Relaxed structures from a DFT study of interstitial O near the interface of amorphous HfO2 on amorphous InGaZnO4

They can include metastable forms and reference structures, such as a clean host or a free molecule. Learned potentials proposed many of the starting structures, and made any amorphous part.

A periodic cell (Ga20Hf40In20O161Zn20), relaxed in r2SCAN:
261
Lattice="11 0 0 0 11 0 0 0 26.3517" pbc="T T T"
O 7.896 1.048 0.037
O 6.07 8.41 0.081
In 1.738 9.339 0.216
O 4.377 5.732 0.441
O 5.199 0.097 0.459
Ga 0.875 4.361 0.721
O 3.443 8.285 0.675
In 9.533 2.18 0.891
O 10.387 5.62 0.876
Zn 5.248 2.037 0.995
O 0.223 7.989 1.107
O 7.637 9.785 1.52
Zn 6.996 7.515 1.576
O 7.191 5.439 1.687
In 4.852 9.578 1.812
In 9.708 9.591 1.842
O 0.758 10.315 1.833
In 1.894 1.058 1.911
Zn 7.279 0.605 2.046
O 0.777 2.864 1.988
O 1.851 5.389 1.983
O 3.676 2.158 2.188
Ga 9.004 5.525 2.224
In 3.65 6.611 2.229
O 6.664 2.435 2.324
O 8.805 7.473 2.281
Ga 0.657 6.79 2.458
O 9.275 0.859 2.627
O 9.242 3.676 2.636
O 5.382 7.761 2.77
O 3.214 10.453 2.825
Zn 2.948 3.781 2.868
Zn 6.213 4.209 2.897
O 1.988 7.84 3.129
O 4.52 4.864 3.437
O 5.858 10.875 3.37
O 10.47 5.947 3.63
Ga 1.623 9.628 3.564
Zn 4.24 0.943 3.707
Zn 8.169 2.45 3.841
In 0.112 3.863 3.795
O 10.357 9.303 3.904
O 1.245 0.625 4.087
O 7.69 5.996 4.513
In 9.145 7.618 4.495
In 10.21 0.385 4.577
O 2.006 4.001 4.564
In 5.817 7.198 4.74
Ga 6.859 10.391 4.804
O 3.699 6.806 4.894
O 6.779 3.275 4.999
O 7.32 8.667 4.958
O 8.188 0.684 5.206
O 10.195 2.623 5.171
O 3.747 1.744 5.379
O 2.089 9.432 5.424
In 3.676 4.788 5.519
Ga 7.282 4.81 5.862
In 2.046 0.618 6.083
Zn 5.441 2.163 6.051
Ga 3.019 7.988 6.078
O 5.979 0.099 6.273
O 5.656 5.598 6.285
O 9.941 7.516 6.447
O 10.985 10.729 6.462
O 4.78 8.461 6.652
Zn 0.43 8.783 6.729
Ga 10.628 3.018 6.925
Ga 7.742 0.958 7.07
O 0.105 4.738 7.319
O 1.847 7.382 7.341
O 8.361 4.87 7.36
Ga 4.907 10.13 7.423
O 3.301 4.429 7.529
Ga 9.799 6.063 7.514
O 1.004 1.902 7.597
O 6.474 2.235 7.683
Zn 5.579 6.962 7.688
O 3.178 10.723 7.697
O 9.194 2.144 7.762
Zn 1.764 5.559 8.031
O 8.483 10.567 8.027
In 10.426 0.343 8.402
O 7.21 7.248 8.649
O 0.66 9.493 8.774
In 7.777 3.462 8.901
O 5.809 10.409 8.962
Zn 2.023 2.251 9.16
Ga 4.205 4.51 9.215
O 4.486 6.422 9.163
In 7.573 9.172 9.229
Ga 2.427 9.989 9.25
O 10.348 6.562 9.257
Zn 5.449 1.325 9.419
O 3.932 2.657 9.556
O 6.095 4.478 9.967
O 2.405 5.337 10.047
Ga 10.967 8.241 9.96
O 3.671 8.892 10.022
O 2.128 0.446 10.272
O 7.078 1.998 10.287
O 10.116 0.839 10.368
O 9.103 3.841 10.534
In 6.311 6.587 10.515
Ga 3.165 7.096 10.473
O 9.339 8.891 10.483
Ga 9.687 5.576 10.687
O 1.355 2.725 10.95
O 1.421 7.854 11.028
O 6.501 8.729 11.041
Ga 4.92 9.747 11.22
O 4.981 0.585 11.258
In 8.324 0.769 11.288
O 8.205 6.281 11.51
Zn 0.644 0.56 11.559
In 3.371 1.822 11.58
Ga 1.725 4.389 11.599
Zn 6.694 3.345 11.706
O 4.523 6.681 11.762
O 0.031 5.181 11.887
O 3.476 3.911 12.189
In 8.711 8.2 12.39
In 9.883 3.24 12.491
O 0.275 9.91 12.569
O 8.277 10.286 12.74
O 7.904 2.114 12.903
Ga 4.439 5.27 12.885
Ga 1.104 8.301 12.923
O 4.263 9.329 12.903
O 10.761 1.523 13.164
O 6.155 4.506 13.15
O 2.633 1.015 13.349
O 10.465 7.428 13.335
O 2.076 6.701 13.439
O 6.971 10.467 13.381
O 1.144 3.873 13.622
Zn 7.742 5.728 13.705
O 7.338 7.573 13.758
Zn 5.797 8.601 13.79
Zn 10.238 10.694 13.948
O 9.399 4.614 13.991
Hf 0.302 5.713 14.141
Zn 3.277 10.335 14.178
Hf 1.388 2.083 14.497
Hf 7.208 1.092 14.712
O 4.297 5.614 14.712
O 1.858 8.874 14.731
O 5.505 2.325 15.136
Hf 3.07 7.248 15.274
O 8.833 10.981 15.274
Hf 5.632 4.304 15.445
O 0.544 0.307 15.509
O 4.804 8.326 15.49
O 7.338 5.208 15.669
O 8.33 2.447 15.777
O 1.705 5.746 15.822
O 2.79 2.627 15.9
O 0.011 2.794 15.941
O 10.244 6.023 15.903
O 5.942 10.921 15.862
O 3.171 10.81 16.078
Hf 9.183 4.31 16.196
Hf 9.866 1.184 16.531
Hf 4.427 1.264 16.607
Hf 1.286 9.767 16.701
O 7.54 7.866 16.925
Hf 5.984 9.146 17.019
O 10.801 8.276 17.124
O 2.428 7.908 17.156
O 5.357 4.399 17.376
Hf 0.621 6.443 17.432
Hf 1.712 3.341 17.53
O 10.873 4.361 17.676
O 10.276 10.611 17.772
O 8.305 4.649 17.976
O 5.843 1.581 18.06
O 5.158 7.552 18.075
Hf 9.008 8.721 18.127
Hf 6.771 6.147 18.163
O 9.268 1.964 18.319
O 3.427 2.304 18.318
O 7.528 10.125 18.312
O 2.089 10.298 18.405
O 4.871 10.118 18.531
O 2.105 5.152 18.562
O 0.951 1.974 18.717
Hf 3.509 8.559 19.037
Hf 5.208 3.29 19.182
Hf 9.798 3.75 19.3
O 10.588 6.199 19.321
O 8.134 7.2 19.263
Hf 6.277 0.315 19.707
Hf 9.824 0.429 19.656
Hf 2.559 0.853 19.732
O 5.834 5.34 19.738
O 1.659 7.795 19.708
O 9.993 9.12 19.916
O 6.824 2.555 20.203
O 4.554 1.315 20.409
Hf 1.373 5.79 20.368
O 8.633 4.766 20.542
O 2.979 9.957 20.64
O 8.135 0.097 20.708
O 0.576 0.216 20.684
O 0.388 4.076 20.728
O 4.245 7.654 20.698
O 9.715 2.191 20.782
O 4.141 3.877 20.806
Hf 9.26 6.65 20.942
Hf 0.799 9.143 21.058
O 2.273 2.058 21.396
O 5.993 9.98 21.449
Hf 4.665 5.768 21.592
Hf 7.512 3.596 21.774
O 0.147 7.069 21.758
Hf 0.388 2.293 21.899
O 7.939 7.849 21.863
O 2.534 5.955 21.986
Hf 4.123 2.372 22.334
O 6.503 5.256 22.3
Hf 4.189 9.251 22.272
Hf 7.91 9.807 22.331
O 10.096 9.598 22.536
O 2.089 8.707 22.616
O 4.018 0.253 22.848
O 6.156 2.453 22.898
O 8.942 5.641 22.869
O 5.098 7.424 23.113
O 4.152 4.324 23.22
O 8.715 2.927 23.265
O 0.617 0.852 23.46
O 0.411 3.442 23.543
Hf 1.529 6.981 23.455
Hf 7.245 6.766 23.577
O 8.518 0.164 23.943
O 7.278 8.812 24.078
O 3.268 2.154 24.308
Hf 9.688 4.442 24.369
Hf 10.39 10.452 24.355
O 3.957 9.291 24.525
O 6.122 0.328 24.56
Hf 7.321 2.005 24.577
O 0.085 6.048 24.598
O 2.944 6.355 24.705
Hf 4.126 0.269 24.871
O 5.894 5.859 24.894
O 0.606 8.656 24.873
Hf 1.205 2.08 25.019
Hf 4 4.363 25.184
O 8.484 6.38 25.264
Hf 4.57 7.429 25.329
O 8.241 3.615 25.631
O 5.572 3.085 25.736
Hf 7.263 10.035 25.771
O 10.789 0.82 25.916
O 10.744 3.355 25.935
Hf 10.153 7.306 25.864
O 9.297 9.283 25.882
O 2.259 3.71 26.017
O 2.382 0.414 26.111
Zn 6.837 4.83 26.249

A periodic cell (Ga20Hf40In20O161Zn20, charge +1, net moment 1 μB), relaxed in r2SCAN:
261
Lattice="11 0 0 0 11 0 0 0 26.3517" pbc="T T T"
O 7.838 1.038 0.065
O 6.02 8.4 0.12
In 1.707 9.314 0.225
O 4.362 5.706 0.44
O 5.158 0.087 0.458
Ga 0.863 4.341 0.72
O 3.413 8.263 0.672
In 9.497 2.179 0.874
O 10.366 5.599 0.891
Zn 5.212 2.023 0.991
O 0.201 7.963 1.12
O 7.612 9.772 1.543
Zn 6.966 7.522 1.609
O 7.168 5.447 1.692
In 4.82 9.565 1.812
O 0.732 10.299 1.846
In 1.869 1.049 1.889
In 9.685 9.568 1.854
O 0.747 2.852 1.988
O 1.829 5.366 2
Zn 7.248 0.601 2.054
O 3.643 2.16 2.192
Ga 8.983 5.521 2.238
In 3.626 6.599 2.208
O 8.779 7.463 2.308
O 6.6 2.431 2.352
Ga 0.642 6.777 2.477
O 9.238 0.878 2.638
O 9.213 3.675 2.643
O 5.34 7.752 2.797
O 3.192 10.452 2.83
Zn 2.931 3.776 2.904
Zn 6.163 4.221 2.858
O 1.976 7.829 3.145
O 5.834 10.867 3.384
O 4.498 4.874 3.472
O 10.451 5.941 3.65
Ga 1.609 9.623 3.567
Zn 4.223 0.95 3.7
Zn 8.126 2.459 3.818
In 0.094 3.857 3.785
O 10.319 9.306 3.928
O 1.225 0.628 4.082
O 7.656 5.989 4.533
In 9.111 7.612 4.513
In 10.191 0.398 4.573
O 1.982 3.984 4.606
In 5.776 7.17 4.755
Ga 6.842 10.376 4.808
O 6.789 3.251 5.049
O 3.658 6.787 4.961
O 7.277 8.649 4.995
O 8.173 0.669 5.215
O 10.203 2.641 5.194
O 3.746 1.753 5.389
O 2.054 9.436 5.439
In 3.649 4.772 5.564
Ga 7.267 4.805 5.885
Zn 5.45 2.156 6.046
In 2.018 0.651 6.065
Ga 2.974 7.992 6.109
O 5.976 0.092 6.297
O 5.636 5.583 6.329
O 9.908 7.533 6.473
O 10.966 10.774 6.485
O 4.742 8.448 6.704
Zn 0.375 8.824 6.724
Ga 10.644 3.069 6.929
Ga 7.757 0.968 7.058
O 0.092 4.775 7.429
O 8.357 4.872 7.377
O 1.814 7.449 7.415
Ga 4.867 10.136 7.396
O 1.008 1.938 7.609
O 3.293 4.496 7.61
Ga 9.766 6.093 7.56
O 6.48 2.22 7.708
Zn 5.535 6.946 7.728
O 3.159 10.768 7.686
O 9.204 2.166 7.755
Zn 1.758 5.623 8.086
O 8.484 10.595 8.059
In 10.413 0.42 8.436
O 7.219 7.228 8.645
O 0.573 9.545 8.808
In 7.824 3.443 8.916
O 5.811 10.385 8.956
Zn 2.061 2.274 9.14
In 7.674 9.118 9.199
Ga 2.349 9.995 9.183
Ga 4.219 4.519 9.288
O 4.555 6.433 9.309
O 10.242 6.668 9.305
Zn 5.534 1.428 9.395
O 3.963 2.641 9.545
O 3.662 8.882 9.832
O 6.128 4.446 9.99
Ga 10.904 8.31 10.027
O 2.452 5.393 10.129
O 2.159 0.424 10.277
O 7.177 1.931 10.307
O 10.097 0.956 10.414
In 6.401 6.541 10.531
Ga 3.174 7.16 10.548
O 9.02 3.961 10.586
O 9.3 9.045 10.602
Ga 5.059 9.836 10.659
Ga 9.672 5.673 10.77
O 1.41 2.726 10.942
O 1.367 7.832 11.018
O 6.477 8.731 11.038
O 5.045 0.543 11.253
In 8.33 0.613 11.381
Zn 0.65 0.58 11.533
In 3.413 1.767 11.553
Ga 1.769 4.386 11.62
O 8.243 6.457 11.604
Zn 6.836 3.329 11.712
O 0.041 5.168 11.886
O 4.632 6.769 11.93
O 3.598 3.875 12.071
O 3.097 8.899 12.311
In 9.921 3.201 12.42
In 8.722 8.481 12.609
O 0.26 9.936 12.559
O 8.044 2.163 12.883
Ga 4.504 5.193 12.874
O 4.156 9.505 12.867
Ga 1.135 8.354 12.95
O 6.241 4.532 13.115
O 8.083 10.492 13.061
O 10.952 1.593 13.194
O 2.779 0.971 13.378
O 10.475 7.472 13.354
Zn 5.561 8.058 13.367
O 1.356 3.985 13.543
O 2.054 6.734 13.512
Zn 7.825 5.783 13.645
O 7.303 7.626 13.812
O 9.449 4.594 13.954
Hf 0.269 5.709 14.12
Zn 10.546 10.783 14.062
Hf 1.589 2.215 14.427
Zn 3.119 10.394 14.457
Hf 7.627 0.964 14.667
O 4.269 5.508 14.693
O 1.839 8.889 14.845
O 5.838 2.278 15.063
O 4.693 8.239 15.124
Hf 2.993 7.107 15.332
Hf 5.692 4.245 15.378
O 9.229 10.975 15.419
O 0.898 0.324 15.605
O 7.348 5.244 15.609
O 8.634 2.398 15.754
O 3.058 2.662 15.809
O 6.358 10.858 15.767
O 0.313 2.846 15.871
O 1.668 5.583 15.862
O 10.226 6.038 15.87
Hf 9.146 4.345 16.182
O 3.818 10.63 16.212
Hf 4.681 1.359 16.538
Hf 10.226 1.277 16.68
Hf 5.678 9.15 16.705
Hf 1.12 9.633 16.822
O 7.36 8.119 16.966
O 2.272 7.815 17.16
O 10.665 8.203 17.191
O 5.403 4.269 17.311
Hf 1.82 3.388 17.415
Hf 0.549 6.371 17.462
O 10.831 4.3 17.629
O 4.91 7.406 17.758
O 8.249 4.695 17.935
O 10.441 10.587 17.857
O 5.885 1.489 18.084
Hf 6.652 6.172 18.117
Hf 8.914 8.768 18.168
O 9.321 1.995 18.341
O 3.477 2.328 18.272
O 2.23 10.225 18.31
O 1.025 1.868 18.387
O 2.063 5.152 18.562
O 5.115 9.87 18.597
O 7.927 10.445 18.641
Hf 3.486 8.492 19.009
Hf 5.209 3.255 19.18
O 8.024 7.199 19.205
Hf 9.76 3.828 19.312
O 10.531 6.09 19.318
Hf 2.528 0.837 19.632
Hf 9.571 0.446 19.676
O 5.742 5.357 19.662
O 1.601 7.774 19.703
Hf 6.256 0.224 19.804
O 9.906 8.874 20
O 6.816 2.557 20.197
O 4.524 1.275 20.367
Hf 1.336 5.764 20.39
O 8.56 4.816 20.531
O 0.449 0.187 20.571
O 2.942 9.948 20.599
O 0.406 3.997 20.668
O 4.214 7.608 20.65
O 9.623 2.242 20.798
O 4.128 3.84 20.793
Hf 9.209 6.719 20.906
O 8.047 0.201 20.996
Hf 0.724 9.133 21.047
O 2.225 1.991 21.32
O 5.942 9.906 21.477
Hf 4.628 5.732 21.592
Hf 7.528 3.553 21.776
O 0.112 6.999 21.76
Hf 0.343 2.229 21.867
O 7.862 7.824 21.881
O 2.507 5.932 21.991
Hf 4.085 2.334 22.309
O 6.465 5.209 22.27
Hf 4.122 9.224 22.252
Hf 7.852 9.775 22.432
O 2.026 8.688 22.59
O 10.043 9.553 22.566
O 3.984 0.222 22.83
O 6.115 2.428 22.882
O 8.904 5.601 22.865
O 5.04 7.383 23.091
O 4.106 4.289 23.209
O 8.665 2.88 23.317
O 0.58 0.807 23.44
O 0.369 3.395 23.506
Hf 1.491 6.962 23.46
Hf 7.212 6.706 23.561
O 8.483 0.085 24.04
O 7.216 8.736 24.14
O 3.219 2.113 24.277
Hf 9.654 4.413 24.371
Hf 10.372 10.413 24.379
O 3.91 9.263 24.509
O 6.089 0.286 24.551
Hf 7.244 1.997 24.604
O 0.056 6.017 24.601
O 2.916 6.34 24.711
Hf 4.09 0.239 24.858
O 5.854 5.824 24.88
O 0.58 8.62 24.884
Hf 1.171 2.064 24.991
Hf 3.979 4.347 25.175
O 8.457 6.323 25.271
Hf 4.548 7.418 25.315
O 5.539 3.042 25.71
O 8.218 3.587 25.672
Hf 7.242 10.015 25.794
O 10.759 0.81 25.913
O 10.732 3.347 25.923
Hf 10.125 7.266 25.878
O 9.276 9.24 25.917
O 2.242 3.681 26.009
O 2.35 0.386 26.106
Zn 6.853 4.864 26.239

A periodic cell (Ga20Hf40In20O161Zn20, charge +1, net moment 1 μB), relaxed in r2SCAN:
261
Lattice="11 0 0 0 11 0 0 0 26.3517" pbc="T T T"
O 7.824 1.031 0.069
O 6.008 8.393 0.125
In 1.7 9.309 0.225
O 4.344 5.703 0.449
O 5.152 0.079 0.459
Ga 0.851 4.338 0.722
O 3.403 8.259 0.682
In 9.481 2.177 0.876
O 10.354 5.593 0.896
Zn 5.209 2.013 0.996
O 0.199 7.958 1.123
Zn 6.968 7.526 1.612
O 7.603 9.765 1.551
O 7.163 5.448 1.702
In 4.816 9.561 1.817
O 0.73 10.295 1.848
In 1.865 1.045 1.891
In 9.682 9.572 1.858
O 0.749 2.851 1.991
O 1.821 5.365 2
Zn 7.245 0.594 2.06
O 3.641 2.153 2.194
In 3.62 6.597 2.221
O 6.604 2.425 2.349
Ga 8.976 5.521 2.253
O 8.783 7.466 2.308
Ga 0.64 6.777 2.48
O 9.24 0.87 2.636
O 9.212 3.673 2.647
O 5.341 7.75 2.797
O 3.191 10.449 2.832
Zn 2.921 3.77 2.893
Zn 6.163 4.21 2.861
O 1.972 7.825 3.155
O 5.832 10.864 3.391
O 4.494 4.864 3.463
Ga 1.608 9.621 3.571
Zn 4.218 0.946 3.704
O 10.45 5.941 3.655
Zn 8.133 2.451 3.819
In 0.096 3.858 3.785
O 10.33 9.31 3.93
O 1.235 0.629 4.087
O 7.675 5.993 4.524
In 9.126 7.618 4.517
In 10.205 0.401 4.579
O 1.984 3.984 4.601
In 5.792 7.174 4.75
Ga 6.851 10.38 4.81
O 6.793 3.254 5.039
O 3.672 6.79 4.952
O 7.291 8.653 4.996
O 8.185 0.673 5.211
O 10.206 2.641 5.193
O 3.756 1.752 5.394
O 2.069 9.438 5.441
In 3.663 4.769 5.541
Ga 7.287 4.805 5.873
Zn 5.463 2.152 6.046
In 2.035 0.645 6.074
Ga 2.993 7.995 6.105
O 5.997 0.097 6.301
O 5.655 5.582 6.313
O 9.925 7.55 6.478
O 10.986 10.782 6.493
O 4.763 8.45 6.691
Zn 0.401 8.835 6.737
Ga 10.656 3.075 6.924
Ga 7.784 0.973 7.057
O 0.103 4.785 7.411
O 8.383 4.871 7.359
O 1.838 7.454 7.417
Ga 4.895 10.132 7.402
O 1.022 1.95 7.607
O 3.31 4.497 7.581
Ga 9.78 6.105 7.557
O 6.503 2.224 7.704
Zn 5.583 6.955 7.699
O 3.187 10.757 7.694
O 9.224 2.169 7.757
Zn 1.771 5.619 8.054
O 8.527 10.606 8.052
In 10.447 0.437 8.452
O 7.266 7.211 8.616
O 0.62 9.565 8.818
In 7.847 3.459 8.912
O 5.852 10.355 8.95
Zn 2.081 2.305 9.13
Ga 4.256 4.521 9.24
In 7.738 9.104 9.161
Ga 2.397 10.013 9.217
O 4.574 6.443 9.266
O 10.283 6.688 9.299
Zn 5.567 1.429 9.372
O 3.98 2.662 9.521
O 3.678 8.9 9.917
O 6.143 4.461 9.962
Ga 10.959 8.32 10.029
O 2.449 5.41 10.08
O 2.184 0.475 10.26
O 7.217 1.954 10.302
O 10.107 0.961 10.439
O 9.092 3.964 10.539
In 6.403 6.56 10.507
Ga 3.194 7.147 10.487
O 9.362 9.051 10.604
Ga 9.684 5.687 10.748
Ga 5.131 9.832 10.695
O 1.394 2.755 10.928
O 1.445 7.897 11.035
O 6.616 8.739 10.986
O 5.101 0.601 11.179
In 8.327 0.603 11.385
Zn 0.687 0.64 11.528
In 3.453 1.773 11.532
Ga 1.769 4.421 11.576
O 8.231 6.427 11.579
Zn 6.806 3.287 11.718
O 0.054 5.215 11.87
O 4.588 6.804 11.894
O 3.585 3.889 12.04
In 9.942 3.191 12.378
In 8.617 8.466 12.551
O 4.559 9.419 12.564
O 0.44 10.018 12.605
O 3.256 9.577 12.75
Ga 4.479 5.221 12.831
O 8.083 2.158 12.885
Ga 1.097 8.347 12.923
O 6.19 4.506 13.078
O 8.102 10.489 13.077
O 0.057 1.661 13.22
O 10.426 7.511 13.286
O 2.923 1.07 13.436
O 1.401 4.095 13.517
O 2.037 6.802 13.49
Zn 5.526 7.985 13.544
Zn 7.783 5.715 13.588
O 7.285 7.557 13.809
O 9.447 4.595 13.91
Hf 0.223 5.757 14.082
Zn 10.648 10.831 14.086
Hf 1.713 2.36 14.374
O 4.237 5.576 14.639
Zn 2.874 10.447 14.576
Hf 7.696 0.968 14.695
O 1.699 8.829 14.941
O 5.927 2.295 15.086
O 4.611 8.271 15.201
O 9.318 0.017 15.425
Hf 5.563 4.235 15.389
Hf 2.921 7.134 15.352
O 0.985 0.276 15.639
O 7.248 5.205 15.552
O 8.75 2.424 15.751
O 3.221 2.811 15.782
O 1.618 5.594 15.836
O 10.168 6.056 15.834
O 6.425 10.87 15.815
O 0.508 2.802 15.88
Hf 9.04 4.401 16.157
O 3.868 10.661 16.196
Hf 4.739 1.371 16.532
Hf 10.321 1.326 16.715
Hf 5.636 9.191 16.739
Hf 1.037 9.587 16.88
O 7.305 8.112 16.988
O 2.211 7.781 17.214
O 10.585 8.162 17.239
O 5.369 4.308 17.336
Hf 1.861 3.392 17.413
Hf 0.483 6.335 17.445
O 10.766 4.265 17.569
O 4.87 7.429 17.809
O 8.188 4.724 17.925
O 10.416 10.591 17.874
O 5.895 1.505 18.107
Hf 6.58 6.191 18.143
Hf 8.852 8.753 18.199
O 9.309 1.984 18.347
O 3.473 2.311 18.261
O 2.223 10.212 18.306
O 1.019 1.865 18.366
O 2.012 5.145 18.55
O 5.079 9.892 18.624
O 7.887 10.441 18.671
Hf 3.443 8.491 19.034
Hf 5.19 3.259 19.2
O 7.971 7.198 19.235
Hf 9.733 3.829 19.298
O 10.495 6.061 19.311
Hf 2.514 0.824 19.631
Hf 9.533 0.448 19.683
O 5.694 5.366 19.694
O 1.568 7.778 19.744
Hf 6.232 0.227 19.832
O 9.869 8.851 20.021
O 6.791 2.568 20.221
O 4.501 1.281 20.375
Hf 1.302 5.764 20.393
O 8.527 4.81 20.518
O 0.413 0.185 20.57
O 2.913 9.956 20.616
O 0.381 3.985 20.651
O 4.179 7.612 20.68
O 9.591 2.249 20.803
O 4.089 3.836 20.799
Hf 9.178 6.707 20.912
O 8.021 0.205 21.021
Hf 0.681 9.135 21.073
O 2.201 1.98 21.318
O 5.921 9.898 21.494
Hf 4.598 5.729 21.609
Hf 7.521 3.559 21.796
O 0.077 6.974 21.77
Hf 0.318 2.224 21.864
O 7.847 7.813 21.902
O 2.474 5.917 21.995
Hf 4.061 2.332 22.316
O 6.437 5.205 22.281
Hf 4.094 9.217 22.266
Hf 7.83 9.767 22.447
O 1.999 8.678 22.601
O 10.029 9.542 22.576
O 3.965 0.219 22.836
O 6.094 2.43 22.891
O 8.869 5.563 22.864
O 5.02 7.378 23.108
O 4.083 4.286 23.218
O 8.649 2.862 23.335
O 0.559 0.801 23.442
O 0.35 3.39 23.504
Hf 1.468 6.949 23.467
Hf 7.189 6.696 23.572
O 8.468 0.069 24.051
O 7.197 8.726 24.152
O 3.2 2.109 24.281
Hf 9.636 4.403 24.381
Hf 10.357 10.407 24.391
O 6.075 0.277 24.55
O 3.887 9.26 24.519
Hf 7.221 1.993 24.613
O 0.032 6.01 24.606
O 2.896 6.337 24.718
Hf 4.076 0.237 24.862
O 5.834 5.813 24.892
O 0.562 8.611 24.892
Hf 1.155 2.059 24.99
Hf 3.966 4.342 25.184
O 8.441 6.316 25.273
Hf 4.529 7.412 25.327
O 5.523 3.031 25.713
O 8.202 3.582 25.686
Hf 7.227 10.01 25.8
O 10.746 0.804 25.918
O 10.719 3.34 25.927
Hf 10.11 7.261 25.889
O 9.262 9.234 25.928
O 2.227 3.678 26.01
O 2.337 0.383 26.109
Zn 6.848 4.868 26.249
